Relaxed surfaces of Hf (Amm2)

Miller indices refer to the conventional cell with roughly a = 29.1 Å, b = 3.2 Å, c = 16.6 Å. A slab's termination, or an adsorbate's site, needn't be the most stable one. Unless it was free, the lattice is the bulk crystal's, which may come from another functional.

A (100) slab (Hf68), relaxed in r2SCAN:
68
Lattice="3.186 0 0 0 16.5953 0 0 0 44.1429" pbc="T T F"
Hf 0 0.456 7.344
Hf 0 14.322 9.432
Hf 0 3.1 9.458
Hf 1.593 5.961 9.466
Hf 0 8.707 9.497
Hf 1.593 11.516 9.478
Hf 1.593 0.407 9.657
Hf 0 5.028 11.853
Hf 1.593 7.79 11.871
Hf 0 10.566 11.857
Hf 1.593 13.348 11.858
Hf 1.593 2.279 11.963
Hf 0 16.04 12.075
Hf 1.593 0.431 14.533
Hf 0 3.204 14.52
Hf 1.593 5.953 14.484
Hf 0 8.72 14.481
Hf 1.593 11.478 14.492
Hf 0 14.225 14.515
Hf 1.593 2.268 17.028
Hf 0 5.038 16.996
Hf 1.593 7.798 16.986
Hf 0 10.557 16.987
Hf 1.593 13.317 17.011
Hf 0 16.087 17.045
Hf 1.593 5.956 19.539
Hf 0 8.719 19.533
Hf 1.593 11.482 19.54
Hf 1.593 0.423 19.559
Hf 0 3.191 19.551
Hf 0 14.248 19.552
Hf 1.593 2.263 22.082
Hf 0 5.028 22.067
Hf 1.593 7.793 22.058
Hf 0 10.56 22.061
Hf 1.593 13.326 22.076
Hf 0 16.091 22.085
Hf 1.593 0.422 24.61
Hf 0 3.185 24.602
Hf 1.593 5.951 24.591
Hf 0 8.72 24.584
Hf 1.593 11.489 24.591
Hf 0 14.254 24.604
Hf 0 5.019 27.132
Hf 1.593 7.79 27.098
Hf 0 10.565 27.115
Hf 1.593 13.336 27.147
Hf 1.593 2.259 27.155
Hf 0 16.095 27.157
Hf 1.593 5.928 29.628
Hf 0 8.729 29.61
Hf 1.593 11.502 29.623
Hf 1.593 0.423 29.662
Hf 0 3.18 29.651
Hf 0 14.25 29.659
Hf 1.593 7.743 32.068
Hf 0 10.577 32.18
Hf 1.593 2.269 32.286
Hf 0 5.051 32.285
Hf 1.593 13.326 32.29
Hf 0 16.088 32.272
Hf 0 8.705 34.486
Hf 1.593 0.409 34.646
Hf 0 3.218 34.665
Hf 1.593 6.025 34.711
Hf 1.593 11.398 34.685
Hf 0 14.258 34.677
Hf 1.593 8.753 36.799

A (101) slab (Hf68), relaxed in r2SCAN with the first 23 atoms held:
68
Lattice="3.186 0 0 0 33.5367 0 0 0 28.1029" pbc="T T F"
Hf 1.593 4.103 11.094
Hf 1.593 30.428 12.487
Hf 0 2.315 12.637
Hf 0 24.661 12.632
Hf 1.593 18.904 12.727
Hf 0 13.088 12.813
Hf 1.593 33.378 12.922
Hf 1.593 7.194 12.972
Hf 0 27.784 12.967
Hf 1.593 22.002 13.08
Hf 0 16.259 13.157
Hf 1.593 10.327 13.392
Hf 1.593 4.142 14.711
Hf 1.593 26.028 15.03
Hf 0 31.739 14.975
Hf 0 20.261 15.137
Hf 1.593 14.558 15.21
Hf 0 1.457 15.338
Hf 0 8.545 15.366
Hf 1.593 29.105 15.39
Hf 0 23.37 15.481
Hf 0 11.956 15.572
Hf 1.593 17.607 15.583
Hf 0 0.01 7.729
Hf 1.593 27.717 7.808
Hf 0 21.927 7.911
Hf 0 10.541 8.047
Hf 1.593 16.159 8.013
Hf 1.593 30.948 8.135
Hf 0 25.121 8.247
Hf 1.593 4.464 8.285
Hf 1.593 8.044 8.299
Hf 1.593 19.338 8.352
Hf 0 13.594 8.475
Hf 1.593 1.384 9.946
Hf 0 29.05 10.083
Hf 0 6.349 10.189
Hf 1.593 23.265 10.196
Hf 0 17.482 10.301
Hf 1.593 11.707 10.418
Hf 0 32.256 10.441
Hf 1.593 26.393 10.547
Hf 0 20.619 10.65
Hf 1.593 14.843 10.778
Hf 0 9.103 10.955
Hf 0 5.637 16.928
Hf 1.593 33.145 17.3
Hf 1.593 10.377 17.522
Hf 0 27.397 17.465
Hf 1.593 21.658 17.561
Hf 0 15.929 17.662
Hf 1.593 2.971 17.791
Hf 0 30.52 17.806
Hf 1.593 24.767 17.917
Hf 0 19.021 18.021
Hf 1.593 13.306 18.112
Hf 0 8.15 18.529
Hf 0 0.807 19.549
Hf 1.593 5.732 19.546
Hf 0 11.353 19.831
Hf 1.593 28.676 19.767
Hf 0 22.927 19.87
Hf 1.593 17.161 19.974
Hf 1.593 31.805 20.091
Hf 0 26.094 20.21
Hf 1.593 20.348 20.313
Hf 0 3.468 20.383
Hf 0 14.552 20.385

A (411) slab (Hf136), relaxed in r2SCAN with the first 52 atoms held:
136
Lattice="8.4492 0 0 2.4027 31.7167 0 0 0 26.3183" pbc="T T F"
Hf 5.581 23.711 11.022
Hf 4.927 4.099 11.289
Hf 2.548 9.59 11.385
Hf 9.792 30.726 11.384
Hf 3.779 1.078 11.518
Hf 8.581 15.053 11.461
Hf 6.128 20.562 11.549
Hf 1.339 6.719 11.665
Hf 7.365 12.191 11.743
Hf 3.7 26.164 11.682
Hf 4.953 17.681 11.832
Hf 9.045 28.013 11.828
Hf 2.631 23.176 11.941
Hf 6.7 29.794 12.103
Hf 1.953 3.702 12.263
Hf 7.98 9.19 12.348
Hf 5.559 14.656 12.424
Hf 9.191 25.232 12.429
Hf 0.829 0.78 12.539
Hf 3.154 20.129 12.507
Hf 6.761 6.336 12.633
Hf 4.351 11.779 12.702
Hf 1.939 17.25 12.782
Hf 7.933 22.583 12.794
Hf 3.7 29.392 13.068
Hf 7.386 3.357 13.25
Hf 4.959 8.765 13.3
Hf 2.548 14.242 13.383
Hf 8.588 19.651 13.437
Hf 6.131 0.569 13.556
Hf 3.751 5.877 13.573
Hf 6.099 25.352 13.6
Hf 1.338 11.367 13.661
Hf 7.362 16.812 13.727
Hf 4.981 22.476 13.897
Hf 4.326 2.864 14.164
Hf 1.947 8.355 14.26
Hf 7.98 13.818 14.336
Hf 9.191 29.492 14.259
Hf 5.527 19.327 14.424
Hf 5.581 31.56 14.393
Hf 0.738 5.485 14.54
Hf 6.765 10.956 14.618
Hf 3.1 24.929 14.557
Hf 4.352 16.446 14.707
Hf 8.444 26.778 14.703
Hf 2.031 21.941 14.816
Hf 6.099 28.56 14.978
Hf 1.352 2.467 15.138
Hf 7.38 7.955 15.223
Hf 4.959 13.421 15.299
Hf 8.591 23.998 15.304
Hf 8.413 5.883 7.679
Hf 5.991 11.3 7.754
Hf 3.58 16.766 7.831
Hf 7.485 2.988 7.935
Hf 9.646 22.161 7.91
Hf 5.026 8.392 7.983
Hf 2.616 13.854 8.058
Hf 8.608 19.291 8.101
Hf 6.413 25.017 8.383
Hf 5.637 5.277 8.54
Hf 10.474 31.708 8.545
Hf 3.214 10.734 8.584
Hf 9.25 16.191 8.654
Hf 6.806 21.715 8.745
Hf 4.409 2.49 8.77
Hf 1.994 7.854 8.896
Hf 8.02 13.322 8.964
Hf 4.453 27.229 8.991
Hf 5.6 18.82 9.058
Hf 3.336 24.251 9.17
Hf 7.529 28.391 9.16
Hf 2.537 4.876 9.382
Hf 10.519 28.978 9.367
Hf 8.584 10.403 9.456
Hf 6.162 15.873 9.536
Hf 9.854 26.357 9.505
Hf 7.561 31.264 9.461
Hf 1.336 2.031 9.717
Hf 3.759 21.347 9.683
Hf 7.315 7.626 9.766
Hf 4.9 13.066 9.838
Hf 2.48 18.534 9.899
Hf 8.486 23.839 9.982
Hf 4.454 30.57 10.202
Hf 8.025 4.636 10.35
Hf 5.546 10.06 10.421
Hf 3.131 15.528 10.496
Hf 9.175 20.916 10.543
Hf 6.782 1.853 10.591
Hf 4.35 7.163 10.693
Hf 1.933 12.619 10.76
Hf 7.955 18.06 10.815
Hf 6.622 26.522 10.958
Hf 2.663 31.327 15.344
Hf 2.533 18.828 15.388
Hf 6.174 5.044 15.518
Hf 3.771 10.492 15.579
Hf 1.35 15.943 15.656
Hf 7.364 21.282 15.749
Hf 2.999 28.28 15.66
Hf 6.889 2.086 16.113
Hf 4.412 7.481 16.164
Hf 1.997 12.943 16.241
Hf 8.016 18.349 16.325
Hf 3.152 4.657 16.435
Hf 5.611 23.793 16.42
Hf 9.181 10.15 16.539
Hf 7.955 31.178 16.482
Hf 6.757 15.594 16.633
Hf 4.392 21.04 16.744
Hf 3.672 1.707 16.882
Hf 4.705 26.632 16.949
Hf 1.288 7.22 17.03
Hf 7.32 12.682 17.109
Hf 10.098 26.061 17.119
Hf 4.915 18.135 17.205
Hf 8.187 28.478 17.163
Hf 4.912 30.329 17.18
Hf 8.524 4.36 17.366
Hf 6.1 9.808 17.416
Hf 2.697 23.372 17.418
Hf 7.352 25.785 17.37
Hf 3.681 15.267 17.494
Hf 9.772 20.669 17.545
Hf 0.725 1.141 17.84
Hf 6.719 6.706 17.946
Hf 10.537 30.021 17.937
Hf 4.292 12.158 18.012
Hf 1.867 17.601 18.103
Hf 8.111 22.996 18.139
Hf 5.722 3.797 18.169
Hf 3.316 9.25 18.242
Hf 9.35 14.697 18.326
Hf 6.997 20.098 18.449

A (311) slab (Hf136), relaxed in r2SCAN with the first 51 atoms held:
136
Lattice="8.4492 0 0 1.8021 30.6173 0 0 0 26.9019" pbc="T T F"
Hf 1.352 3.577 11.346
Hf 6.161 6.234 11.467
Hf 1.947 14.176 11.471
Hf 6.761 16.766 11.573
Hf 2.499 24.926 11.637
Hf 7.843 26.781 11.608
Hf 5.499 28.58 11.715
Hf 0.229 0.694 11.895
Hf 4.358 8.715 11.903
Hf 0.737 11.34 12.018
Hf 4.927 19.336 12.03
Hf 1.43 21.975 12.175
Hf 6.786 3.326 12.361
Hf 3.151 5.866 12.446
Hf 7.38 13.844 12.46
Hf 7.99 24.069 12.468
Hf 3.751 16.495 12.582
Hf 2.499 28.27 12.714
Hf 5.53 0.579 12.927
Hf 1.346 8.397 12.897
Hf 6.164 11.02 13.01
Hf 1.953 18.995 13.025
Hf 6.732 21.465 13.08
Hf 3.725 2.921 13.318
Hf 8.586 5.566 13.446
Hf 4.358 13.538 13.456
Hf 9.187 16.155 13.569
Hf 4.898 24.298 13.623
Hf 4.38 30.553 13.828
Hf 6.779 8.09 13.894
Hf 7.99 28.481 13.889
Hf 3.15 10.701 14.003
Hf 7.386 18.606 13.995
Hf 3.779 21.463 14.188
Hf 0.752 2.618 14.324
Hf 5.56 5.275 14.446
Hf 1.346 13.217 14.45
Hf 6.161 15.807 14.551
Hf 1.898 23.967 14.615
Hf 7.243 25.821 14.586
Hf 4.898 27.621 14.693
Hf 3.757 7.756 14.881
Hf 9.879 30.352 14.873
Hf 8.586 10.381 14.996
Hf 4.326 18.377 15.008
Hf 9.278 21.016 15.153
Hf 6.185 2.367 15.339
Hf 2.55 4.906 15.424
Hf 6.779 12.884 15.438
Hf 7.389 23.109 15.446
Hf 3.151 15.535 15.56
Hf 5.352 15.554 7.694
Hf 2.028 18.179 7.867
Hf 9.043 30.358 7.986
Hf 7.824 10.099 8.138
Hf 3.854 2.207 8.163
Hf 4.423 12.677 8.193
Hf 8.463 20.435 8.186
Hf 9.269 27.605 8.258
Hf 1.78 4.504 8.517
Hf 5.271 23.61 8.476
Hf 6.866 7.212 8.64
Hf 2.59 15.106 8.58
Hf 7.383 17.633 8.657
Hf 6.21 29.912 8.898
Hf 0.851 1.651 9.037
Hf 5.038 9.601 9
Hf 3.248 25.927 8.965
Hf 6.38 27.004 8.953
Hf 5.515 20.312 9.108
Hf 1.384 12.216 9.159
Hf 2.184 22.937 9.265
Hf 7.414 4.197 9.436
Hf 7.954 14.767 9.448
Hf 8.673 25.077 9.436
Hf 3.832 6.822 9.54
Hf 4.256 17.49 9.654
Hf 3.101 29.232 9.712
Hf 1.955 9.328 9.9
Hf 6.094 1.56 9.97
Hf 6.706 12.029 10.048
Hf 2.555 20.029 10.101
Hf 7.406 22.423 10.066
Hf 4.341 3.972 10.398
Hf 0.695 6.534 10.452
Hf 4.942 14.547 10.468
Hf 1.289 17.143 10.56
Hf 8.567 29.381 10.731
Hf 3.154 1.035 10.888
Hf 7.375 9.08 10.909
Hf 5.413 25.292 10.916
Hf 3.741 11.686 10.998
Hf 7.919 19.557 10.976
Hf 4.447 22.433 11.163
Hf 1.83 27.452 15.461
Hf 0.761 7.416 15.9
Hf 5.563 10.035 15.992
Hf 1.362 17.969 16.019
Hf 6.778 30.315 16.038
Hf 6.159 20.443 16.138
Hf 3.141 1.967 16.301
Hf 7.999 4.553 16.431
Hf 3.798 12.584 16.461
Hf 8.585 15.134 16.509
Hf 4.398 23.004 16.608
Hf 6.25 7.098 16.842
Hf 3.562 25.908 16.87
Hf 3.844 29.46 16.912
Hf 2.537 9.781 16.993
Hf 6.878 17.605 16.952
Hf 6.862 27.642 16.955
Hf 8.941 25.431 17.118
Hf 3.213 20.319 17.165
Hf 0.237 1.579 17.262
Hf 9.115 12.288 17.359
Hf 6.183 25.001 17.433
Hf 4.976 4.412 17.463
Hf 5.552 14.933 17.476
Hf 1.44 22.707 17.553
Hf 3.11 6.895 17.733
Hf 9.189 29.338 17.704
Hf 7.911 9.515 17.9
Hf 3.728 17.451 17.908
Hf 8.598 19.961 18.008
Hf 5.575 1.638 18.261
Hf 1.902 4.003 18.297
Hf 6.087 11.902 18.263
Hf 2.721 14.632 18.392
Hf 6.881 22.314 18.391
Hf 8.515 6.437 18.704
Hf 9.115 16.934 18.749
Hf 5.126 9.015 18.765
Hf 5.82 19.49 18.946
Hf 6.325 29.598 18.873
Hf 2.522 1.025 19.016
Hf 7.599 3.584 19.202

A (211) slab (Hf136), relaxed in r2SCAN with the first 48 atoms held:
136
Lattice="8.4492 0 0 1.2014 29.8072 0 0 0 26.5679" pbc="T T F"
Hf 3.154 21.546 10.914
Hf 6.099 26.882 10.979
Hf 1.43 3.223 11.618
Hf 4.352 8.424 11.65
Hf 4.898 0.487 11.712
Hf 7.365 13.609 11.696
Hf 1.939 18.774 11.739
Hf 7.987 5.889 11.819
Hf 2.548 10.988 11.846
Hf 4.981 24.117 11.825
Hf 8.444 28.494 11.786
Hf 5.559 16.159 11.889
Hf 8.588 21.256 11.919
Hf 3.1 26.651 12
Hf 1.898 0.279 12.737
Hf 6.732 3.212 12.657
Hf 1.339 8.225 12.675
Hf 4.351 13.39 12.716
Hf 4.927 5.581 12.811
Hf 7.362 18.526 12.751
Hf 2.031 23.769 12.83
Hf 7.98 10.782 12.869
Hf 2.548 15.938 12.909
Hf 5.527 21.128 12.95
Hf 8.591 25.881 12.913
Hf 3.779 2.661 13.618
Hf 6.761 8.036 13.699
Hf 1.338 13.171 13.736
Hf 1.953 5.38 13.843
Hf 4.352 18.357 13.783
Hf 7.332 23.352 13.782
Hf 7.389 0.606 13.886
Hf 4.959 10.548 13.884
Hf 7.98 15.706 13.926
Hf 2.554 20.889 13.973
Hf 5.499 26.225 14.038
Hf 0.829 2.566 14.678
Hf 3.751 7.767 14.709
Hf 6.765 12.952 14.755
Hf 1.339 18.117 14.799
Hf 7.843 27.837 14.845
Hf 5.499 29.638 14.771
Hf 7.386 5.232 14.878
Hf 1.947 10.331 14.905
Hf 4.959 15.502 14.948
Hf 4.38 23.46 14.884
Hf 7.987 20.599 14.978
Hf 2.499 25.994 15.059
Hf 5.018 4.219 7.77
Hf 8.108 9.425 7.783
Hf 2.675 14.584 7.833
Hf 8.463 1.784 7.861
Hf 2.95 6.624 7.862
Hf 6.005 11.779 7.921
Hf 5.69 19.728 7.871
Hf 8.812 24.802 7.851
Hf 9.028 16.934 7.955
Hf 3.63 22.082 7.979
Hf 6.886 27.391 8.183
Hf 5.027 9.046 8.623
Hf 2.011 3.827 8.693
Hf 8.056 14.203 8.664
Hf 2.64 19.353 8.719
Hf 5.676 1.188 8.803
Hf 8.556 6.488 8.808
Hf 3.148 11.611 8.849
Hf 5.723 24.731 8.806
Hf 9.331 28.998 8.825
Hf 6.164 16.771 8.891
Hf 9.26 21.849 8.896
Hf 3.756 27.156 9.059
Hf 7.236 3.856 9.593
Hf 1.874 8.852 9.623
Hf 2.41 0.82 9.699
Hf 4.898 14.017 9.654
Hf 7.914 19.157 9.682
Hf 5.505 6.272 9.812
Hf 8.587 11.451 9.849
Hf 2.634 24.313 9.77
Hf 3.161 16.608 9.898
Hf 6.131 21.806 9.891
Hf 9.253 26.475 10.037
Hf 4.327 3.314 10.548
Hf 7.372 8.715 10.592
Hf 1.954 13.856 10.65
Hf 2.507 6.012 10.744
Hf 4.985 19.041 10.698
Hf 7.985 23.967 10.676
Hf 7.981 1.287 10.758
Hf 5.518 11.2 10.812
Hf 8.546 16.353 10.845
Hf 2.465 29.455 15.52
Hf 0.771 7.546 15.746
Hf 3.794 12.725 15.792
Hf 6.817 17.852 15.837
Hf 1.426 23.038 15.841
Hf 6.147 2.549 15.857
Hf 4.261 4.835 15.884
Hf 7.362 10.091 15.958
Hf 1.922 15.222 15.997
Hf 4.95 20.342 15.998
Hf 7.962 25.353 16.214
Hf 6.131 7.354 16.677
Hf 0.728 12.472 16.758
Hf 3.747 17.605 16.798
Hf 6.772 22.639 16.829
Hf 4.562 27.877 16.841
Hf 3.203 1.778 16.855
Hf 1.371 4.654 16.918
Hf 4.402 9.906 16.942
Hf 7.439 15.048 16.995
Hf 2.018 20.138 16.987
Hf 7.323 29.65 17.064
Hf 5.087 25.107 17.312
Hf 8.498 1.677 17.526
Hf 1.264 27.776 17.5
Hf 3.139 7.087 17.668
Hf 6.162 12.312 17.761
Hf 0.743 17.461 17.814
Hf 3.817 22.503 17.839
Hf 6.692 4.702 17.902
Hf 1.254 9.691 17.928
Hf 4.276 14.863 17.977
Hf 7.301 19.964 18.029
Hf 2.005 24.949 18.142
Hf 6.918 27.171 18.505
Hf 0.291 6.954 18.621
Hf 5.679 2.082 18.727
Hf 3.667 4.182 18.683
Hf 3.301 12.129 18.686
Hf 6.332 17.248 18.733
Hf 6.629 9.335 18.767
Hf 1.213 14.493 18.82
Hf 1.014 22.241 18.753
Hf 4.225 19.587 18.852
Hf 7.457 24.429 18.999

A (511) slab (Hf136), relaxed in r2SCAN with the first 52 atoms held:
136
Lattice="8.4492 0 0 3.0034 33.0765 0 0 0 25.8685" pbc="T T F"
Hf 7.362 6.972 10.855
Hf 5.553 18.344 11.042
Hf 6.729 21.238 11.011
Hf 7.987 3.951 11.21
Hf 6.732 1.147 11.273
Hf 4.952 12.389 11.396
Hf 6.16 15.279 11.37
Hf 3.232 23.809 11.629
Hf 4.301 26.808 11.631
Hf 5.559 9.334 11.73
Hf 10.393 31.379 11.73
Hf 4.352 6.434 11.751
Hf 3.755 20.724 11.928
Hf 9.646 28.637 11.936
Hf 3.779 0.351 12.043
Hf 2.54 17.832 11.952
Hf 4.927 3.38 12.078
Hf 1.938 11.895 12.316
Hf 3.149 14.783 12.289
Hf 9.792 25.815 12.294
Hf 8.534 23.144 12.427
Hf 7.301 30.388 12.365
Hf 1.339 5.959 12.68
Hf 2.548 8.842 12.651
Hf 9.189 20.167 12.813
Hf 7.963 17.313 12.855
Hf 1.953 2.9 13.014
Hf 3.833 33.042 13.034
Hf 7.365 11.403 13.234
Hf 8.581 14.278 13.202
Hf 4.301 29.903 13.292
Hf 5.581 22.942 13.516
Hf 6.7 25.833 13.471
Hf 6.761 5.492 13.612
Hf 7.98 8.36 13.576
Hf 4.953 16.864 13.799
Hf 6.128 19.759 13.768
Hf 7.386 2.471 13.967
Hf 9.134 32.744 14.029
Hf 5.559 13.799 14.127
Hf 4.351 10.909 14.153
Hf 2.631 22.329 14.386
Hf 3.7 25.328 14.388
Hf 3.751 4.954 14.508
Hf 4.959 7.855 14.487
Hf 9.792 29.899 14.487
Hf 1.939 16.352 14.709
Hf 3.154 19.244 14.685
Hf 9.045 27.157 14.693
Hf 4.326 1.901 14.835
Hf 6.182 31.948 14.8
Hf 9.191 24.335 15.051
Hf 2.996 5.867 7.714
Hf 1.911 2.901 7.757
Hf 8.584 14.358 7.916
Hf 9.617 17.264 7.895
Hf 5.537 32.927 8.136
Hf 8.004 8.385 8.23
Hf 9.117 11.255 8.217
Hf 7.378 26.308 8.347
Hf 6.236 19.822 8.44
Hf 8.64 5.291 8.497
Hf 7.234 22.775 8.479
Hf 7.407 2.528 8.562
Hf 5.587 13.839 8.728
Hf 6.814 16.651 8.689
Hf 11.129 29.928 8.918
Hf 6.249 10.708 9.022
Hf 4.041 25.288 8.971
Hf 5 7.812 9.093
Hf 11.047 32.685 9.09
Hf 5.133 28.212 9.169
Hf 4.289 2.031 9.307
Hf 3.216 19.189 9.292
Hf 4.431 22.14 9.262
Hf 5.578 4.829 9.361
Hf 8.172 29.339 9.364
Hf 3.741 16.179 9.545
Hf 10.326 27.192 9.543
Hf 2.461 13.334 9.56
Hf 9.318 24.422 9.668
Hf 8.051 32.202 9.751
Hf 1.882 7.487 9.926
Hf 3.177 10.332 9.923
Hf 9.797 21.553 10.045
Hf 8.508 18.821 10.124
Hf 2.549 4.431 10.258
Hf 1.389 1.497 10.365
Hf 9.208 15.787 10.448
Hf 7.951 12.907 10.463
Hf 5.034 31.245 10.485
Hf 6.257 24.529 10.713
Hf 8.572 9.859 10.812
Hf 7.2 27.38 11.076
Hf 6.593 28.82 14.819
Hf 2.562 13.277 15.048
Hf 1.349 10.384 15.071
Hf 7.939 21.646 15.27
Hf 0.709 4.449 15.419
Hf 1.967 7.329 15.416
Hf 7.333 15.801 15.623
Hf 8.579 18.662 15.607
Hf 1.377 1.361 15.72
Hf 3.314 31.483 15.791
Hf 3.613 28.257 15.894
Hf 6.734 9.919 15.966
Hf 8.039 12.741 15.95
Hf 6.295 24.056 16.081
Hf 4.963 21.312 16.182
Hf 7.459 6.936 16.336
Hf 6.18 4.128 16.37
Hf 4.353 15.444 16.542
Hf 5.642 18.291 16.513
Hf 6.719 1.202 16.648
Hf 8.584 31.521 16.689
Hf 4.919 12.436 16.784
Hf 6.751 26.806 16.764
Hf 3.669 9.536 16.863
Hf 1.911 20.892 17.02
Hf 3.158 23.713 17.026
Hf 8.852 28.735 17.109
Hf 3.1 3.566 17.168
Hf 4.328 6.405 17.151
Hf 5.939 30.08 17.34
Hf 3.597 0.406 17.373
Hf 9.73 14.965 17.372
Hf 2.508 17.779 17.352
Hf 9.745 26.005 17.419
Hf 9.253 8.986 17.666
Hf 1.911 11.858 17.655
Hf 8.726 23.224 17.782
Hf 7.481 20.312 17.89
Hf 0.309 2.968 17.971
Hf 1.324 5.863 17.959
Hf 6.934 14.319 18.17
Hf 7.946 17.24 18.154

A (311) slab (Hf136), relaxed in r2SCAN with the first 52 atoms held:
136
Lattice="8.4492 0 0 1.8021 30.6173 0 0 0 26.7847" pbc="T T F"
Hf 4.981 23.381 11.221
Hf 1.953 4.536 11.357
Hf 6.761 7.193 11.478
Hf 2.548 15.135 11.482
Hf 7.362 17.726 11.583
Hf 3.1 25.885 11.648
Hf 8.444 27.74 11.619
Hf 6.099 29.539 11.725
Hf 0.829 1.653 11.906
Hf 4.959 9.675 11.914
Hf 1.338 12.299 12.029
Hf 5.527 20.295 12.041
Hf 2.031 22.935 12.186
Hf 7.386 4.285 12.372
Hf 3.751 6.825 12.457
Hf 7.98 14.803 12.471
Hf 8.591 25.028 12.479
Hf 4.352 17.454 12.593
Hf 3.1 29.229 12.725
Hf 6.131 1.539 12.938
Hf 1.947 9.356 12.908
Hf 6.765 11.98 13.021
Hf 2.554 19.954 13.036
Hf 7.332 22.425 13.091
Hf 4.326 3.881 13.328
Hf 0.738 6.525 13.456
Hf 4.959 14.497 13.467
Hf 1.339 17.114 13.58
Hf 5.499 25.257 13.633
Hf 3.179 0.894 13.839
Hf 7.38 9.049 13.905
Hf 8.591 29.44 13.9
Hf 3.751 11.66 14.014
Hf 7.987 19.566 14.006
Hf 4.38 22.422 14.199
Hf 1.352 3.577 14.335
Hf 6.161 6.234 14.456
Hf 1.947 14.176 14.46
Hf 6.761 16.766 14.562
Hf 2.499 24.926 14.626
Hf 7.843 26.781 14.597
Hf 5.499 28.58 14.704
Hf 0.229 0.694 14.884
Hf 4.358 8.715 14.892
Hf 0.737 11.34 15.007
Hf 4.927 19.336 15.019
Hf 1.43 21.975 15.164
Hf 6.786 3.326 15.35
Hf 3.151 5.866 15.435
Hf 7.38 13.844 15.449
Hf 7.99 24.069 15.457
Hf 3.751 16.495 15.571
Hf 5.977 16.518 7.704
Hf 1.954 8.592 7.759
Hf 2.621 19.139 7.88
Hf 7.848 0.7 8.003
Hf 8.406 10.886 8.092
Hf 4.486 3.155 8.164
Hf 5.051 13.633 8.2
Hf 9.048 21.4 8.198
Hf 9.857 28.566 8.265
Hf 2.415 5.484 8.509
Hf 5.829 24.545 8.505
Hf 7.378 8.132 8.563
Hf 3.209 16.06 8.581
Hf 7.985 18.592 8.671
Hf 5.023 0.252 8.92
Hf 1.459 2.611 9.049
Hf 5.567 10.541 9.002
Hf 3.834 26.885 8.983
Hf 6.968 27.963 8.965
Hf 2.024 13.241 9.126
Hf 6.103 21.263 9.125
Hf 2.756 23.888 9.291
Hf 8.021 5.172 9.431
Hf 4.245 7.837 9.491
Hf 8.576 15.715 9.451
Hf 9.252 26.032 9.458
Hf 4.857 18.448 9.665
Hf 3.707 30.198 9.722
Hf 6.713 2.525 9.985
Hf 2.577 10.372 9.965
Hf 7.341 12.949 10.002
Hf 3.148 20.984 10.113
Hf 7.969 23.383 10.09
Hf 4.951 4.95 10.384
Hf 1.307 7.514 10.464
Hf 5.568 15.495 10.476
Hf 1.892 18.113 10.578
Hf 9.178 30.339 10.747
Hf 3.765 2.005 10.896
Hf 7.944 10.022 10.912
Hf 6.011 26.241 10.927
Hf 4.399 12.674 11.015
Hf 8.519 20.516 10.985
Hf 2.366 28.395 15.536
Hf 1.379 8.37 15.906
Hf 5.55 0.68 15.997
Hf 6.165 11.009 16.003
Hf 1.969 18.924 16.025
Hf 6.769 21.407 16.146
Hf 3.74 2.959 16.324
Hf 8.573 5.532 16.434
Hf 4.401 13.549 16.471
Hf 9.185 16.093 16.518
Hf 5.044 23.965 16.617
Hf 6.88 8.08 16.819
Hf 4.178 26.799 16.791
Hf 7.798 28.624 16.838
Hf 4.4 30.497 16.851
Hf 3.154 10.75 17.009
Hf 7.482 18.569 16.959
Hf 9.576 26.172 17.14
Hf 3.836 21.257 17.175
Hf 0.856 2.599 17.251
Hf 5.524 5.384 17.367
Hf 1.267 13.247 17.367
Hf 6.158 15.896 17.49
Hf 6.818 26.018 17.454
Hf 2.154 23.578 17.654
Hf 3.707 7.87 17.777
Hf 7.945 0.052 17.85
Hf 8.521 10.45 17.919
Hf 4.339 18.404 17.925
Hf 9.226 20.906 18.014
Hf 6.235 2.559 18.345
Hf 2.677 5.003 18.29
Hf 6.686 12.869 18.28
Hf 3.325 15.59 18.404
Hf 7.577 23.319 18.36
Hf 0.63 7.395 18.642
Hf 5.738 9.98 18.778
Hf 1.267 17.89 18.759
Hf 6.889 30.548 18.782
Hf 3.113 1.947 18.995
Hf 6.446 20.46 18.963

A (100) slab (Hf34), relaxed in r2SCAN with the first 24 atoms held:
34
Lattice="3.186 0 0 1.593 8.2976 0 0 0 42.3976" pbc="T T F"
Hf 3.186 5.072 11.771
Hf 1.593 2.373 11.9
Hf 1.593 7.772 12.108
Hf 1.593 0.447 14.549
Hf 3.186 3.212 14.476
Hf 1.593 5.934 14.457
Hf 1.593 2.281 17.013
Hf 3.186 5.043 16.992
Hf 1.593 7.802 17.043
Hf 3.186 3.206 19.54
Hf 1.593 5.967 19.538
Hf 1.593 0.44 19.553
Hf 1.593 2.28 22.071
Hf 3.186 5.043 22.071
Hf 1.593 7.806 22.071
Hf 1.593 0.44 24.59
Hf 3.186 3.206 24.603
Hf 1.593 5.967 24.605
Hf 1.593 2.281 27.13
Hf 1.593 7.802 27.1
Hf 3.186 5.043 27.151
Hf 1.593 0.447 29.594
Hf 3.186 3.212 29.667
Hf 1.593 5.934 29.686
Hf 3.186 0.478 7.352
Hf 3.186 3.171 9.374
Hf 1.593 6.07 9.36
Hf 1.593 0.45 9.67
Hf 1.593 2.271 32.249
Hf 1.593 7.802 32.226
Hf 3.186 5.032 32.273
Hf 1.593 0.421 34.602
Hf 3.186 3.189 34.629
Hf 1.593 5.97 34.633
